Relaxed crystal structures

Ta5B6 (Cmmm), relaxed in r2SCAN:
{"group": "Cmmm", "cell": {"a": 3.229, "b": 22.761, "c": 3.185}, "sites": [["Ta", "2a", 0, 0, 0], ["Ta", "4j", 0, 0.1144, 0.5], ["Ta", "4i", 0, 0.3058, 0], ["B", "4j", 0, 0.2269, 0.5], ["B", "4i", 0, 0.4178, 0], ["B", "4j", 0, 0.4605, 0.5]]}

Cr5B6 (Cmmm), relaxed in PBEsol:
{"group": "Cmmm", "cell": {"a": 2.884, "b": 20.679, "c": 2.917}, "sites": [["Cr", "2a", 0, 0, 0], ["Cr", "4j", 0, 0.1167, 0.5], ["Cr", "4i", 0, 0.3039, 0], ["B", "4j", 0, 0.2253, 0.5], ["B", "4i", 0, 0.4124, 0], ["B", "4j", 0, 0.4585, 0.5]]}

V5B6 (Amm2), relaxed in r2SCAN:
{"group": "Amm2", "cell": {"a": 2.979, "b": 3.007, "c": 21.17}, "sites": [["V", "2a", 0, 0, 0], ["V", "2b", 0.5, 0, 0.1162], ["V", "2a", 0, 0, 0.3833], ["V", "2a", 0, 0, 0.6939], ["V", "2b", 0.5, 0, 0.8054], ["B", "2b", 0.5, 0, 0.5406], ["B", "2b", 0.5, 0, 0.4589], ["B", "2a", 0, 0, 0.5849], ["B", "2b", 0.5, 0, 0.9148], ["B", "2b", 0.5, 0, 0.2261], ["B", "2a", 0, 0, 0.2736]]}
